Relaxed structures from a DFT study of W(CO)6 adsorbed on bare C54-TiSi2(001)

They can include metastable forms and reference structures, such as a clean host or a free molecule. Learned potentials proposed many of the starting structures, and made any amorphous part.

A slab (C6O6Si64Ti32W), relaxed in r2SCAN+rVV10 with the first 48 atoms held:
109
Lattice="12.5473 0 0 -1.763 12.492 0 0 0 27" pbc="T T F"
Si 4.962 0.254 5
Ti 2.242 0.781 5
Si 12.07 1.307 5
Si 9.447 1.816 5
Ti 6.727 2.342 5
Si 4.008 2.869 5
Si 1.384 3.377 5
Ti 11.212 3.904 5
Si 8.493 4.43 5
Si 5.869 4.939 5
Ti 3.15 5.465 5
Si 0.43 5.992 5
Si 10.354 6.5 5
Ti 7.635 7.027 5
Si 4.915 7.553 5
Si 2.292 8.062 5
Ti -0.428 8.588 5
Si 9.4 9.115 5
Si 6.776 9.623 5
Ti 4.057 10.15 5
Si 1.337 10.676 5
Si -1.286 11.184 5
Ti 8.542 11.711 5
Si 5.822 12.238 5
Ti 0 0 7.127
Si 9.828 0.527 7.127
Si 7.204 1.035 7.127
Ti 4.485 1.562 7.127
Si 1.765 2.088 7.127
Si 11.689 2.596 7.127
Ti 8.97 3.123 7.127
Si 6.25 3.65 7.127
Si 3.627 4.158 7.127
Ti 0.907 4.684 7.127
Si 10.735 5.211 7.127
Si 8.112 5.719 7.127
Ti 5.392 6.246 7.127
Si 2.673 6.773 7.127
Si 0.049 7.281 7.127
Ti 9.877 7.808 7.127
Si 7.157 8.334 7.127
Si 4.534 8.842 7.127
Ti 1.815 9.369 7.127
Si -0.905 9.896 7.127
Si 9.019 10.404 7.127
Ti 6.299 10.931 7.127
Si 3.58 11.457 7.127
Si 0.956 11.965 7.127
Si 6.303 7.324 9.242
Ti 8.083 9.367 9.234
Si 9.888 11.396 9.232
Ti 4.528 12.485 9.229
Si 3.57 0.565 9.281
Si 0.921 1.027 9.275
Ti 10.759 1.539 9.332
Si 8.055 2.053 9.254
Ti 2.663 3.121 9.346
Si 9.877 4.17 9.262
Ti 7.197 4.686 9.344
Si 4.485 5.173 9.288
Si 1.85 5.708 9.276
Ti 11.659 6.259 9.272
Si 8.935 6.826 9.288
Ti 3.624 7.823 9.292
Si 0.908 8.316 9.263
Si 10.817 8.812 9.261
Si 5.359 9.932 9.279
Si 2.738 10.418 9.252
Ti 0.04 10.918 9.307
Si 7.246 11.916 9.283
Si 5.414 2.55 9.35
Si -0.016 3.702 9.355
Si 9.498 12.475 11.318
Ti 8.566 0.718 11.382
Ti 0.346 2.267 11.45
Si 10.197 3.03 11.377
Si 7.698 3.128 11.386
Ti 9.271 5.463 11.386
Si 6.632 6.24 11.367
Si 4.096 6.367 11.357
Si 11.059 7.555 11.36
Si 8.472 8.156 11.437
Ti 5.784 8.64 11.397
Si 3.079 9.266 11.351
Si 0.511 9.47 11.377
Ti 10.371 10.09 11.394
Si 7.649 10.574 11.438
Si 4.944 11.245 11.404
Ti 2.232 11.72 11.376
Si -0.491 12.333 11.387
Si 5.827 1.125 11.461
Si 3.188 1.735 11.529
Si -0.666 4.917 11.452
Ti 1.415 6.953 11.465
Ti 5.016 3.92 11.555
Si 2.299 4.379 11.624
C 0.798 5.207 12.621
C 3.427 3.166 12.806
O 0.889 6.47 13.212
O 4.598 3.483 13.386
C 0.066 1.972 13.851
W 1.427 3.421 13.962
O 11.785 1.168 14.077
C 2.579 4.838 14.955
C -0.042 4.11 15.128
C 2.251 2.081 15.208
O 3.157 5.58 15.593
O 11.638 4.532 15.751
O 2.741 1.291 15.883

A slab (C6O6Si64Ti32W), relaxed in r2SCAN+rVV10 with the first 48 atoms held:
109
Lattice="12.5473 0 0 -1.763 12.492 0 0 0 27" pbc="T T F"
Si 4.962 0.254 5
Ti 2.242 0.781 5
Si 12.07 1.307 5
Si 9.447 1.816 5
Ti 6.727 2.342 5
Si 4.008 2.869 5
Si 1.384 3.377 5
Ti 11.212 3.904 5
Si 8.493 4.43 5
Si 5.869 4.939 5
Ti 3.15 5.465 5
Si 0.43 5.992 5
Si 10.354 6.5 5
Ti 7.635 7.027 5
Si 4.915 7.553 5
Si 2.292 8.062 5
Ti -0.428 8.588 5
Si 9.4 9.115 5
Si 6.776 9.623 5
Ti 4.057 10.15 5
Si 1.337 10.676 5
Si -1.286 11.184 5
Ti 8.542 11.711 5
Si 5.822 12.238 5
Ti 0 0 7.127
Si 9.828 0.527 7.127
Si 7.204 1.035 7.127
Ti 4.485 1.562 7.127
Si 1.765 2.088 7.127
Si 11.689 2.596 7.127
Ti 8.97 3.123 7.127
Si 6.25 3.65 7.127
Si 3.627 4.158 7.127
Ti 0.907 4.684 7.127
Si 10.735 5.211 7.127
Si 8.112 5.719 7.127
Ti 5.392 6.246 7.127
Si 2.673 6.773 7.127
Si 0.049 7.281 7.127
Ti 9.877 7.808 7.127
Si 7.157 8.334 7.127
Si 4.534 8.842 7.127
Ti 1.815 9.369 7.127
Si -0.905 9.896 7.127
Si 9.019 10.404 7.127
Ti 6.299 10.931 7.127
Si 3.58 11.457 7.127
Si 0.956 11.965 7.127
Si 6.292 7.326 9.238
Ti 8.085 9.364 9.225
Si 2.724 10.424 9.245
Si 9.877 11.421 9.248
Ti 4.524 12.48 9.229
Si 3.568 0.569 9.283
Si 0.915 1.052 9.262
Ti 10.748 1.551 9.349
Si 8.059 2.051 9.253
Si 5.41 2.542 9.339
Ti 2.678 3.118 9.324
Si -0.047 3.686 9.323
Si 9.9 4.153 9.268
Ti 7.2 4.671 9.34
Si 4.481 5.178 9.266
Si 1.832 5.718 9.318
Ti 11.647 6.256 9.273
Si 8.923 6.834 9.267
Ti 3.608 7.819 9.301
Si 0.903 8.297 9.28
Si 10.826 8.81 9.285
Si 5.364 9.927 9.273
Ti 0.03 10.929 9.327
Si 7.25 11.914 9.273
Si 11.285 0.045 11.341
Ti 9.265 5.479 11.316
Si 6.652 6.239 11.343
Si 4.15 6.383 11.341
Ti 8.557 0.693 11.367
Si 5.826 1.152 11.439
Ti 0.433 2.348 11.434
Si 7.615 3.078 11.412
Si 8.516 8.187 11.444
Ti 5.774 8.629 11.391
Si 3.12 9.313 11.355
Si 0.572 9.473 11.367
Ti 10.388 10.13 11.399
Si 7.66 10.556 11.427
Si 4.95 11.228 11.395
Ti 2.244 11.739 11.367
Si -0.462 12.398 11.388
Si 10.044 2.996 11.49
Ti 5.06 3.943 11.537
Si 2.456 4.451 11.526
Ti 1.433 7 11.506
Si 11.06 7.565 11.468
Si 3.227 1.785 11.558
Si -0.675 5.286 11.603
O 11.333 2.81 12.71
C -0.264 3.857 12.716
C 3.487 3.233 12.853
O 4.698 3.53 13.368
C 1.62 5.73 13.711
O 1.604 6.926 13.679
W 1.522 3.741 13.925
C 1.293 1.721 14.285
O 1.174 0.653 14.699
C 0.052 3.934 15.308
C 2.863 3.86 15.47
O 11.74 4.062 16.054
O 3.595 3.917 16.344

A slab (C6O6Si64Ti32W), relaxed in r2SCAN+rVV10 with the first 48 atoms held:
109
Lattice="12.5473 0 0 -1.763 12.492 0 0 0 27" pbc="T T F"
Si 4.962 0.254 5
Ti 2.242 0.781 5
Si 12.07 1.307 5
Si 9.447 1.816 5
Ti 6.727 2.342 5
Si 4.008 2.869 5
Si 1.384 3.377 5
Ti 11.212 3.904 5
Si 8.493 4.43 5
Si 5.869 4.939 5
Ti 3.15 5.465 5
Si 0.43 5.992 5
Si 10.354 6.5 5
Ti 7.635 7.027 5
Si 4.915 7.553 5
Si 2.292 8.062 5
Ti -0.428 8.588 5
Si 9.4 9.115 5
Si 6.776 9.623 5
Ti 4.057 10.15 5
Si 1.337 10.676 5
Si -1.286 11.184 5
Ti 8.542 11.711 5
Si 5.822 12.238 5
Ti 0 0 7.127
Si 9.828 0.527 7.127
Si 7.204 1.035 7.127
Ti 4.485 1.562 7.127
Si 1.765 2.088 7.127
Si 11.689 2.596 7.127
Ti 8.97 3.123 7.127
Si 6.25 3.65 7.127
Si 3.627 4.158 7.127
Ti 0.907 4.684 7.127
Si 10.735 5.211 7.127
Si 8.112 5.719 7.127
Ti 5.392 6.246 7.127
Si 2.673 6.773 7.127
Si 0.049 7.281 7.127
Ti 9.877 7.808 7.127
Si 7.157 8.334 7.127
Si 4.534 8.842 7.127
Ti 1.815 9.369 7.127
Si -0.905 9.896 7.127
Si 9.019 10.404 7.127
Ti 6.299 10.931 7.127
Si 3.58 11.457 7.127
Si 0.956 11.965 7.127
Ti 2.712 3.128 9.247
Si 9.908 4.136 9.242
Si 2.718 10.441 9.246
Ti 4.506 12.488 9.241
Si 3.531 0.576 9.282
Si 0.907 1.076 9.264
Ti 10.757 1.538 9.335
Si 8.043 2.054 9.263
Si 5.419 2.548 9.291
Si -0.028 3.667 9.29
Ti 7.182 4.658 9.32
Si 4.486 5.168 9.251
Si 1.889 5.679 9.314
Ti -0.88 6.268 9.269
Si 8.956 6.807 9.333
Si 6.322 7.279 9.267
Ti 3.627 7.809 9.341
Si 0.938 8.294 9.265
Si 10.806 8.835 9.278
Ti 8.087 9.351 9.3
Si 5.359 9.938 9.281
Ti 0.035 10.952 9.316
Si 9.883 11.436 9.264
Si 7.232 11.927 9.26
Si -0.168 5.048 11.31
Si 0.542 9.454 11.333
Si 11.177 0.028 11.367
Ti 8.485 0.687 11.388
Si 5.811 1.18 11.448
Si 3.099 1.878 11.433
Ti 0.327 2.372 11.448
Si 7.607 3.148 11.406
Ti 4.983 3.847 11.406
Ti 9.464 5.337 11.37
Si 6.647 6.13 11.381
Si 4.129 6.271 11.368
Ti 5.722 8.589 11.384
Si 3.085 9.361 11.372
Si 7.475 10.672 11.359
Si 4.863 11.255 11.443
Ti 2.179 11.761 11.39
Si -0.53 12.441 11.369
Si 10.043 2.83 11.463
Si 2.283 4.269 11.51
Ti 1.473 7.041 11.511
Si 11.274 7.525 11.464
Si 8.363 7.936 11.536
Ti 10.409 10.074 11.487
C 11.029 4.396 12.424
O 11.255 2.94 12.738
C 9.874 8.244 12.666
O 10.034 9.483 13.245
C 0.171 6.732 13.62
O 1.329 7.057 13.663
W 10.781 6.244 13.801
C 8.802 5.854 14.187
O 7.733 5.692 14.587
C 11.269 4.781 15.079
C 10.665 7.611 15.284
O 11.566 3.929 15.786
O 10.596 8.352 16.151

A slab (C6O6Si64Ti32W), relaxed in r2SCAN+rVV10 with the first 48 atoms held:
109
Lattice="12.5473 0 0 -1.763 12.492 0 0 0 27" pbc="T T F"
Si 4.962 0.254 5
Ti 2.242 0.781 5
Si 12.07 1.307 5
Si 9.447 1.816 5
Ti 6.727 2.342 5
Si 4.008 2.869 5
Si 1.384 3.377 5
Ti 11.212 3.904 5
Si 8.493 4.43 5
Si 5.869 4.939 5
Ti 3.15 5.465 5
Si 0.43 5.992 5
Si 10.354 6.5 5
Ti 7.635 7.027 5
Si 4.915 7.553 5
Si 2.292 8.062 5
Ti -0.428 8.588 5
Si 9.4 9.115 5
Si 6.776 9.623 5
Ti 4.057 10.15 5
Si 1.337 10.676 5
Si -1.286 11.184 5
Ti 8.542 11.711 5
Si 5.822 12.238 5
Ti 0 0 7.127
Si 9.828 0.527 7.127
Si 7.204 1.035 7.127
Ti 4.485 1.562 7.127
Si 1.765 2.088 7.127
Si 11.689 2.596 7.127
Ti 8.97 3.123 7.127
Si 6.25 3.65 7.127
Si 3.627 4.158 7.127
Ti 0.907 4.684 7.127
Si 10.735 5.211 7.127
Si 8.112 5.719 7.127
Ti 5.392 6.246 7.127
Si 2.673 6.773 7.127
Si 0.049 7.281 7.127
Ti 9.877 7.808 7.127
Si 7.157 8.334 7.127
Si 4.534 8.842 7.127
Ti 1.815 9.369 7.127
Si -0.905 9.896 7.127
Si 9.019 10.404 7.127
Ti 6.299 10.931 7.127
Si 3.58 11.457 7.127
Si 0.956 11.965 7.127
Ti 2.709 3.129 9.236
Si 9.854 4.219 9.237
Si 4.483 5.17 9.247
Ti -0.874 6.267 9.236
Ti 8.088 9.358 9.246
Si 9.881 11.406 9.245
Si 3.545 0.579 9.303
Si 0.923 1.088 9.272
Ti 10.753 1.591 9.32
Si 8.109 2.039 9.32
Si 5.448 2.541 9.303
Si -0.013 3.688 9.323
Ti 7.178 4.683 9.331
Si 1.85 5.673 9.286
Si 8.924 6.824 9.271
Si 6.29 7.294 9.258
Ti 3.59 7.801 9.344
Si 0.891 8.317 9.256
Si 10.802 8.829 9.321
Si 5.335 9.933 9.279
Si 2.707 10.441 9.259
Ti 0.029 10.934 9.334
Si 7.229 11.91 9.276
Ti 4.495 12.478 9.257
Si 11.439 0.173 11.265
Si 10.427 3.184 11.295
Si 7.533 3.117 11.416
Ti 4.998 3.858 11.391
Si 2.211 4.346 11.424
Ti 9.347 5.506 11.38
Si 4.082 6.25 11.372
Si 6.613 6.163 11.376
Ti 1.394 6.976 11.392
Si 11.165 7.488 11.437
Si 8.509 8.043 11.433
Ti 5.699 8.581 11.381
Si 3.04 9.32 11.381
Si 0.492 9.412 11.372
Si 7.457 10.441 11.444
Ti 2.243 11.77 11.406
Si -0.379 12.466 11.383
Ti 8.711 0.6 11.45
Si 3.147 1.952 11.457
Ti 0.411 2.379 11.519
Si -0.477 5.083 11.464
Ti 10.249 10.147 11.476
Si 4.986 11.228 11.466
Si 5.974 1.087 11.558
O 9.013 3.594 12.287
C 8.471 11.715 12.277
O -0.067 2.277 13.734
O 10.487 10.251 13.781
C 11.628 1.484 13.946
C 9.771 11.119 14.112
W 10.221 0.137 14.369
C 8.737 1.558 14.456
O 7.909 2.321 14.697
C 6.95 11.294 14.88
O 6.118 10.583 15.206
C 10.546 0.465 16.319
O 10.76 0.624 17.437

A slab (C6O6Si64Ti32W), relaxed in rev-vdW-DF2 with the first 48 atoms held:
109
Lattice="12.6175 0 0 -1.7729 12.5619 0 0 0 27.1512" pbc="T T F"
Si 4.99 0.255 5.028
Ti 2.255 0.785 5.028
Si 12.138 1.314 5.028
Si 9.5 1.826 5.028
Ti 6.765 2.355 5.028
Si 4.03 2.885 5.028
Si 1.392 3.396 5.028
Ti 11.275 3.926 5.028
Si 8.541 4.455 5.028
Si 5.902 4.967 5.028
Ti 3.168 5.496 5.028
Si 0.432 6.026 5.028
Si 10.412 6.536 5.028
Ti 7.678 7.066 5.028
Si 4.942 7.595 5.028
Si 2.305 8.107 5.028
Ti -0.43 8.636 5.028
Si 9.453 9.166 5.028
Si 6.814 9.677 5.028
Ti 4.08 10.207 5.028
Si 1.344 10.736 5.028
Si -1.293 11.247 5.028
Ti 8.59 11.777 5.028
Si 5.855 12.306 5.028
Ti 0 0 7.167
Si 9.883 0.53 7.167
Si 7.244 1.041 7.167
Ti 4.51 1.571 7.167
Si 1.775 2.1 7.167
Si 11.755 2.611 7.167
Ti 9.02 3.141 7.167
Si 6.285 3.67 7.167
Si 3.647 4.181 7.167
Ti 0.912 4.71 7.167
Si 10.795 5.24 7.167
Si 8.157 5.751 7.167
Ti 5.422 6.281 7.167
Si 2.688 6.811 7.167
Si 0.049 7.322 7.167
Ti 9.932 7.852 7.167
Si 7.197 8.381 7.167
Si 4.559 8.892 7.167
Ti 1.825 9.421 7.167
Si -0.91 9.951 7.167
Si 9.069 10.462 7.167
Ti 6.334 10.992 7.167
Si 3.6 11.521 7.167
Si 0.961 12.032 7.167
Si 3.598 0.568 9.33
Si 0.922 1.029 9.325
Si 8.1 2.074 9.306
Si 9.925 4.185 9.313
Si 4.516 5.206 9.338
Si 1.85 5.738 9.321
Ti 11.725 6.294 9.328
Si 8.993 6.857 9.33
Si 6.334 7.354 9.295
Ti 3.645 7.867 9.339
Si 0.918 8.373 9.316
Si 10.868 8.863 9.31
Ti 8.128 9.42 9.293
Si 5.397 9.986 9.329
Si 2.747 10.472 9.306
Si 9.947 11.47 9.285
Si 7.277 11.99 9.331
Ti 4.552 12.557 9.283
Ti 10.819 1.551 9.377
Si 5.438 2.568 9.402
Ti 2.678 3.137 9.397
Si -0.003 3.718 9.401
Ti 7.238 4.713 9.388
Ti 0.038 10.98 9.353
Si 11.316 0 11.387
Ti 8.604 0.734 11.434
Si 10.262 3.031 11.447
Ti 9.341 5.497 11.432
Si 6.668 6.25 11.435
Si 4.109 6.412 11.422
Si 11.16 7.618 11.431
Ti 5.823 8.68 11.445
Si 3.101 9.303 11.424
Ti 10.422 10.153 11.442
Ti 2.25 11.786 11.431
Si 5.85 1.141 11.528
Ti 0.361 2.28 11.497
Si 7.738 3.168 11.453
Si -0.655 4.923 11.509
Ti 1.422 6.997 11.505
Si 8.539 8.161 11.484
Si 0.513 9.545 11.451
Si 7.668 10.659 11.495
Si 4.978 11.303 11.469
Si -0.489 12.388 11.455
Si 3.189 1.743 11.597
Ti 5.037 3.946 11.605
Si 2.3 4.402 11.676
C 0.803 5.252 12.69
C 3.442 3.183 12.876
O 0.873 6.523 13.264
O 4.62 3.499 13.446
C 0.077 1.988 13.897
W 1.437 3.46 14.022
O 11.872 1.17 14.142
C 2.585 4.881 15.009
C -0.04 4.144 15.199
C 2.262 2.12 15.283
O 3.173 5.635 15.641
O 11.71 4.567 15.836
O 2.759 1.337 15.975

A slab (C6O6Si64Ti32W), relaxed in vdW-DF2 with the first 48 atoms held:
109
Lattice="12.8861 0 0 -1.8106 12.8293 0 0 0 27.729" pbc="T T F"
Si 5.096 0.261 5.135
Ti 2.303 0.802 5.135
Si 12.396 1.342 5.135
Si 9.702 1.865 5.135
Ti 6.909 2.405 5.135
Si 4.116 2.946 5.135
Si 1.421 3.468 5.135
Ti 11.515 4.009 5.135
Si 8.722 4.55 5.135
Si 6.028 5.072 5.135
Ti 3.235 5.613 5.135
Si 0.442 6.154 5.135
Si 10.634 6.676 5.135
Ti 7.841 7.217 5.135
Si 5.048 7.757 5.135
Si 2.354 8.28 5.135
Ti -0.44 8.82 5.135
Si 9.654 9.361 5.135
Si 6.959 9.883 5.135
Ti 4.166 10.424 5.135
Si 1.373 10.964 5.135
Si -1.321 11.486 5.135
Ti 8.773 12.027 5.135
Si 5.979 12.568 5.135
Ti 0 0 7.319
Si 10.093 0.541 7.319
Si 7.399 1.063 7.319
Ti 4.606 1.604 7.319
Si 1.813 2.144 7.319
Si 12.005 2.666 7.319
Ti 9.212 3.207 7.319
Si 6.419 3.749 7.319
Si 3.725 4.27 7.319
Ti 0.931 4.811 7.319
Si 11.025 5.352 7.319
Si 8.331 5.873 7.319
Ti 5.538 6.415 7.319
Si 2.745 6.956 7.319
Si 0.05 7.478 7.319
Ti 10.144 8.019 7.319
Si 7.35 8.559 7.319
Si 4.656 9.081 7.319
Ti 1.864 9.622 7.319
Si -0.929 10.163 7.319
Si 9.262 10.685 7.319
Ti 6.469 11.226 7.319
Si 3.677 11.766 7.319
Si 0.982 12.288 7.319
Si 3.73 0.63 9.548
Ti 11.05 1.587 9.505
Si 8.192 2.197 9.505
Si 5.543 2.679 9.531
Si 10.162 4.224 9.479
Si 4.64 5.299 9.5
Si 1.89 5.859 9.469
Ti -0.89 6.407 9.516
Si 9.195 7.012 9.49
Si 6.529 7.47 9.502
Ti 3.76 7.997 9.525
Si 0.983 8.54 9.497
Si 11.104 9.032 9.485
Si 2.837 10.652 9.475
Ti 0.062 11.192 9.55
Si 10.246 11.688 9.477
Si 7.301 12.344 9.463
Si 0.887 1.005 9.551
Ti 2.718 3.181 9.578
Si 0.036 3.794 9.593
Ti 7.415 4.844 9.55
Ti 8.304 9.635 9.603
Si 5.554 10.216 9.551
Ti 4.638 12.816 9.569
Si 8.786 12.125 11.37
Ti 8.573 0.861 11.622
Si 10.547 3.028 11.627
Ti 9.685 5.586 11.558
Si 4.204 6.423 11.634
Si 11.594 7.869 11.611
Ti 5.977 8.814 11.62
Si 3.189 9.492 11.633
Ti 2.257 11.969 11.57
Ti 0.419 2.324 11.687
Si 8.085 3.404 11.733
Ti 5.218 4.007 11.715
Si -0.596 4.942 11.725
Si 6.74 6.321 11.697
Ti 1.537 7.108 11.696
Si 0.666 9.665 11.679
Ti 10.746 10.371 11.668
Si -0.617 12.64 11.704
Si 3.078 1.555 11.812
Si 9.036 8.073 11.762
Si 5.003 11.243 11.894
Si 2.389 4.354 11.952
Si 6.086 0.566 12.305
Si 8.128 10.086 12.507
C 0.902 5.289 12.892
C 3.57 3.035 12.959
O 4.794 3.241 13.496
O 0.998 6.571 13.475
C 0.075 2.051 14.149
O 12.089 1.27 14.317
W 1.543 3.458 14.339
C 2.869 4.841 15.259
C 2.361 2.038 15.57
C 0.142 4.229 15.609
O 3.551 5.564 15.833
O 2.851 1.212 16.219
O 12.212 4.708 16.276

A slab (C6O6Si64Ti32W), relaxed in optB88-vdW with the first 48 atoms held:
109
Lattice="12.6778 0 0 -1.7814 12.6219 0 0 0 27.2808" pbc="T T F"
Si 5.014 0.257 5.052
Ti 2.265 0.789 5.052
Si 12.195 1.321 5.052
Si 9.545 1.835 5.052
Ti 6.797 2.366 5.052
Si 4.05 2.899 5.052
Si 1.398 3.412 5.052
Ti 11.329 3.945 5.052
Si 8.581 4.476 5.052
Si 5.93 4.99 5.052
Ti 3.183 5.522 5.052
Si 0.434 6.054 5.052
Si 10.462 6.568 5.052
Ti 7.714 7.1 5.052
Si 4.966 7.632 5.052
Si 2.316 8.146 5.052
Ti -0.433 8.677 5.052
Si 9.498 9.21 5.052
Si 6.847 9.723 5.052
Ti 4.099 10.256 5.052
Si 1.351 10.787 5.052
Si -1.299 11.3 5.052
Ti 8.631 11.833 5.052
Si 5.883 12.365 5.052
Ti 0 0 7.201
Si 9.93 0.532 7.201
Si 7.279 1.046 7.201
Ti 4.532 1.578 7.201
Si 1.783 2.11 7.201
Si 11.811 2.623 7.201
Ti 9.063 3.156 7.201
Si 6.315 3.688 7.201
Si 3.665 4.201 7.201
Ti 0.916 4.733 7.201
Si 10.847 5.265 7.201
Si 8.196 5.779 7.201
Ti 5.448 6.311 7.201
Si 2.701 6.843 7.201
Si 0.049 7.357 7.201
Ti 9.98 7.889 7.201
Si 7.231 8.421 7.201
Si 4.581 8.934 7.201
Ti 1.834 9.466 7.201
Si -0.914 9.999 7.201
Si 9.113 10.512 7.201
Ti 6.364 11.045 7.201
Si 3.617 11.576 7.201
Si 0.966 12.089 7.201
Si 8.137 2.085 9.35
Si 6.363 7.388 9.338
Si 10.919 8.9 9.348
Ti 8.165 9.464 9.325
Si 2.758 10.52 9.344
Si 9.997 11.523 9.323
Ti 4.574 12.615 9.317
Si 3.617 0.578 9.367
Si 0.92 1.035 9.363
Ti 10.868 1.558 9.423
Ti 2.686 3.151 9.438
Si -0.003 3.747 9.449
Si 9.967 4.205 9.352
Ti 7.275 4.737 9.434
Si 4.543 5.225 9.378
Si 1.86 5.766 9.353
Ti 11.779 6.326 9.366
Si 9.034 6.899 9.371
Ti 3.665 7.906 9.387
Si 0.926 8.409 9.353
Si 5.423 10.04 9.372
Ti 0.039 11.031 9.408
Si 7.311 12.04 9.376
Si 5.464 2.574 9.455
Si 9.583 12.6 11.434
Ti 8.65 0.732 11.471
Ti 0.351 2.292 11.532
Si 10.309 3.066 11.494
Si 7.787 3.174 11.51
Ti 9.377 5.527 11.465
Si 6.688 6.293 11.49
Si 4.132 6.417 11.465
Ti 1.445 7.025 11.545
Si 11.205 7.654 11.479
Si 8.578 8.227 11.545
Ti 5.847 8.727 11.48
Si 3.117 9.371 11.475
Si 0.537 9.552 11.494
Ti 10.491 10.2 11.475
Si 4.995 11.372 11.527
Ti 2.249 11.843 11.458
Si -0.511 12.472 11.499
Si 5.882 1.115 11.589
Si -0.664 4.96 11.561
Si 7.735 10.666 11.567
Si 3.19 1.732 11.653
Ti 5.074 3.967 11.65
Si 2.306 4.406 11.732
C 0.811 5.269 12.725
C 3.45 3.185 12.907
O 0.9 6.543 13.304
O 4.63 3.501 13.482
C 0.064 2.013 13.94
W 1.436 3.475 14.082
O 11.91 1.203 14.17
C 2.602 4.889 15.072
C 2.258 2.122 15.337
C -0.043 4.174 15.252
O 3.197 5.638 15.701
O 11.764 4.611 15.874
O 2.752 1.328 16.016

A slab (C6O6Si64Ti32W), relaxed in rev-vdW-DF2 with the first 48 atoms held:
109
Lattice="12.6175 0 0 -1.7729 12.5619 0 0 0 27.1512" pbc="T T F"
Si 4.99 0.255 5.028
Ti 2.255 0.785 5.028
Si 12.138 1.314 5.028
Si 9.5 1.826 5.028
Ti 6.765 2.355 5.028
Si 4.03 2.885 5.028
Si 1.392 3.396 5.028
Ti 11.275 3.926 5.028
Si 8.541 4.455 5.028
Si 5.902 4.967 5.028
Ti 3.168 5.496 5.028
Si 0.432 6.026 5.028
Si 10.412 6.536 5.028
Ti 7.678 7.066 5.028
Si 4.942 7.595 5.028
Si 2.305 8.107 5.028
Ti -0.43 8.636 5.028
Si 9.453 9.166 5.028
Si 6.814 9.677 5.028
Ti 4.08 10.207 5.028
Si 1.344 10.736 5.028
Si -1.293 11.247 5.028
Ti 8.59 11.777 5.028
Si 5.855 12.306 5.028
Ti 0 0 7.167
Si 9.883 0.53 7.167
Si 7.244 1.041 7.167
Ti 4.51 1.571 7.167
Si 1.775 2.1 7.167
Si 11.755 2.611 7.167
Ti 9.02 3.141 7.167
Si 6.285 3.67 7.167
Si 3.647 4.181 7.167
Ti 0.912 4.71 7.167
Si 10.795 5.24 7.167
Si 8.157 5.751 7.167
Ti 5.422 6.281 7.167
Si 2.688 6.811 7.167
Si 0.049 7.322 7.167
Ti 9.932 7.852 7.167
Si 7.197 8.381 7.167
Si 4.559 8.892 7.167
Ti 1.825 9.421 7.167
Si -0.91 9.951 7.167
Si 9.069 10.462 7.167
Ti 6.334 10.992 7.167
Si 3.6 11.521 7.167
Si 0.961 12.032 7.167
Si 0.931 1.085 9.324
Ti 2.725 3.143 9.297
Si 9.905 4.233 9.294
Si 4.511 5.206 9.299
Si 1.852 5.711 9.331
Ti -0.881 6.302 9.288
Si 8.979 6.864 9.318
Si 6.32 7.333 9.309
Si 0.901 8.367 9.308
Ti 8.136 9.411 9.296
Si 5.369 9.986 9.324
Si 2.722 10.49 9.311
Si 9.942 11.473 9.296
Si 7.268 11.975 9.327
Ti 4.523 12.548 9.309
Si 3.574 0.573 9.35
Ti 10.814 1.599 9.364
Si 8.161 2.054 9.377
Si 5.472 2.556 9.353
Si -0.004 3.702 9.372
Ti 7.219 4.709 9.379
Ti 3.611 7.842 9.386
Si 10.857 8.882 9.369
Ti 0.032 10.992 9.376
Si 11.495 0.187 11.323
Si 10.477 3.171 11.372
Ti 5.022 3.892 11.445
Ti 9.404 5.533 11.429
Si 6.663 6.192 11.441
Si 4.099 6.305 11.438
Ti 1.386 7.018 11.446
Ti 5.739 8.629 11.431
Si 3.066 9.342 11.443
Si 0.49 9.483 11.437
Si -0.378 12.508 11.446
Ti 8.76 0.606 11.511
Si 3.227 1.921 11.504
Si 7.565 3.142 11.491
Si 2.195 4.399 11.477
Si -0.475 5.089 11.518
Si 11.218 7.545 11.495
Si 8.573 8.084 11.502
Ti 10.299 10.213 11.526
Si 7.503 10.499 11.5
Si 5.017 11.282 11.535
Ti 2.264 11.816 11.46
Si 5.994 1.076 11.634
Ti 0.424 2.379 11.568
C 8.513 11.785 12.33
O 9.062 3.655 12.362
O -0.028 2.281 13.8
O 10.552 10.309 13.845
C 11.715 1.492 13.986
C 9.837 11.192 14.169
W 10.293 0.143 14.415
C 8.787 1.556 14.516
O 7.945 2.308 14.779
C 7.035 11.354 14.959
O 6.218 10.622 15.307
C 10.642 0.477 16.371
O 10.87 0.631 17.495
